Relaxed structures: GaSb/GaAs0.875Sb0.125 on GaAs0.4375Sb0.5625(110)

Each layer is strained to the substrate's lattice, and an alloy is one quasirandom cell.

Bulk GaSb, strained in its (110) plane (GaSb), relaxed in r2SCAN+rVV10:
{"group": "Imm2", "cell": {"a": 4.178, "b": 4.411, "c": 5.909}, "sites": [["Ga", "2b", 0, 0.5, 0.0045], ["Sb", "2a", 0, 0, 0.2455]]}

Bulk GaAs0.875Sb0.125, strained in its (110) plane (14 As, 16 Ga and 2 Sb atoms), relaxed in r2SCAN+rVV10:
32
Lattice="8.3566 0 0 0 11.818 0 0 0 7.9515" pbc="T T T"
As 2.074 4.474 1.01
As 6.285 4.472 1.007
Ga 0.019 5.892 1.013
Ga 4.161 5.877 0.995
As 2.079 10.332 1.01
As 6.282 10.317 1.011
Ga 0.005 11.804 0.999
Ga 4.18 11.722 1.071
Ga 6.281 8.748 2.906
As 0.017 1.519 2.966
As 4.162 1.506 2.96
Ga 6.271 2.945 2.981
Ga 2.087 2.958 2.962
As 0.012 7.38 2.968
As 4.164 7.376 2.969
Ga 2.071 8.828 2.978
Ga 4.082 11.796 4.88
Ga 0.084 0.067 4.968
As 2.072 4.47 4.952
As 6.286 4.472 4.955
Ga 0.001 5.914 4.955
Ga 4.178 5.893 4.97
As 2.068 10.337 4.954
Sb 6.279 10.343 4.96
As 0.021 1.526 6.975
Sb 4.165 1.522 6.968
Ga 2.006 3.037 6.972
Ga 6.357 3.015 6.956
As 0.013 7.375 6.975
As 4.164 7.376 6.972
Ga 6.267 8.765 7.04
Ga 2.088 8.85 6.962

A superlattice of the two layers (28 As, 64 Ga and 36 Sb atoms), relaxed in r2SCAN:
128
Lattice="8.3566 0 0 0 11.818 0 0 0 33.5462" pbc="T T T"
Ga 0.002 0.097 1.01
Ga 4.168 5.994 1.031
Sb 2.066 4.466 1.13
Sb 6.288 4.467 1.084
Ga 0.007 6.041 1.069
Sb 2.069 10.315 1.096
Sb 6.291 10.31 1.14
Ga 4.18 0.012 1.153
Sb 4.182 1.483 3.328
Sb 8.351 1.479 3.269
Ga 2.085 3.016 3.32
Ga 6.27 3.034 3.297
Sb 4.182 7.401 3.276
Sb 8.351 7.403 3.322
Ga 2.082 8.932 3.331
Ga 6.272 8.943 3.37
Ga 4.176 0.082 5.544
Ga 8.355 0.074 5.501
Sb 2.091 4.436 5.529
Sb 6.263 4.437 5.521
Ga 4.176 5.977 5.494
Ga 8.356 5.962 5.514
Sb 2.091 10.362 5.532
Sb 6.262 10.366 5.56
Sb -0.001 1.493 7.717
Sb 4.175 1.498 7.746
Ga 2.087 3.025 7.744
Ga 6.266 3.024 7.739
Sb -0.001 7.395 7.72
Sb 4.176 7.396 7.713
Ga 2.087 8.93 7.736
Ga 6.267 8.926 7.749
Ga 4.175 0.064 9.939
Ga 8.355 0.068 9.927
Sb 6.266 4.448 9.949
Ga 4.175 5.978 9.926
Ga 8.355 5.979 9.93
Sb 2.086 10.35 9.95
Sb 6.266 10.352 9.95
Sb 2.085 4.448 9.95
Sb 4.175 1.496 12.135
Sb 8.356 1.494 12.136
Sb -0.001 7.398 12.138
Sb 4.176 7.398 12.137
Ga 2.087 3.028 12.163
Ga 6.266 3.027 12.166
Ga 2.087 8.932 12.166
Ga 6.267 8.928 12.154
Ga 4.177 0.077 14.334
Ga 8.355 0.077 14.345
Ga -0.001 5.988 14.348
Sb 2.087 4.442 14.382
Sb 6.266 4.443 14.387
Ga 4.176 5.988 14.35
Sb 2.087 10.351 14.384
Sb 6.266 10.354 14.356
Sb 4.182 1.474 16.549
Sb 8.351 1.473 16.573
Ga 2.089 3.028 16.615
Ga 6.266 3.043 16.632
Sb 4.181 7.393 16.572
Sb 8.352 7.391 16.567
Ga 2.087 8.955 16.631
Ga 6.267 8.964 16.591
As 2.092 4.413 18.638
As 6.266 10.326 18.629
As 6.264 4.418 18.67
Ga 0.011 5.79 18.674
Ga 4.168 5.803 18.689
As 2.091 10.336 18.668
Ga 0.001 11.725 18.706
Ga 4.179 11.729 18.673
Ga 6.275 8.693 20.488
As 0.018 1.482 20.625
As 4.16 1.478 20.583
Ga 2.088 2.912 20.598
Ga 6.27 2.89 20.625
As 0.017 7.333 20.587
As 4.162 7.334 20.619
Ga 2.08 8.784 20.598
Ga 4.083 11.749 22.495
Ga 0.087 0.021 22.612
As 2.073 4.438 22.579
As 6.289 4.437 22.583
Ga 0.003 5.88 22.588
Ga 4.181 5.855 22.617
As 2.067 10.291 22.579
Sb 6.283 10.294 22.556
As 0.022 1.485 24.612
Sb 4.17 1.48 24.589
Ga 2.007 2.997 24.595
Ga 6.362 2.978 24.58
As 0.014 7.34 24.607
As 4.167 7.338 24.614
Ga 2.09 8.806 24.588
Ga 6.268 8.732 24.658
As 2.075 4.434 26.585
As 6.286 4.43 26.582
Ga 4.164 5.836 26.583
Ga 0.017 5.855 26.594
As 2.081 10.294 26.581
As 6.286 10.279 26.589
Ga 0.009 11.765 26.586
Ga 4.184 11.682 26.653
Ga 2.09 2.914 28.537
Ga 6.271 2.899 28.547
Ga 6.283 8.71 28.489
Ga 2.076 8.788 28.544
As 0.019 1.476 28.553
As 4.163 1.46 28.556
As 0.016 7.341 28.554
As 4.167 7.336 28.555
Ga 0.088 0.012 30.548
As 2.075 4.436 30.515
As 6.287 4.435 30.508
Ga 4.18 5.84 30.549
Ga 0.004 5.861 30.535
As 2.07 10.297 30.515
Ga 4.081 11.748 30.488
Sb 6.28 10.305 30.552
As 0.025 1.507 32.522
Ga 6.366 2.948 32.469
Ga 1.998 2.989 32.508
As 4.16 7.348 32.528
As 0.018 7.351 32.534
Ga 2.089 8.778 32.485
Sb 4.162 1.507 32.564
Ga 6.266 8.686 32.603
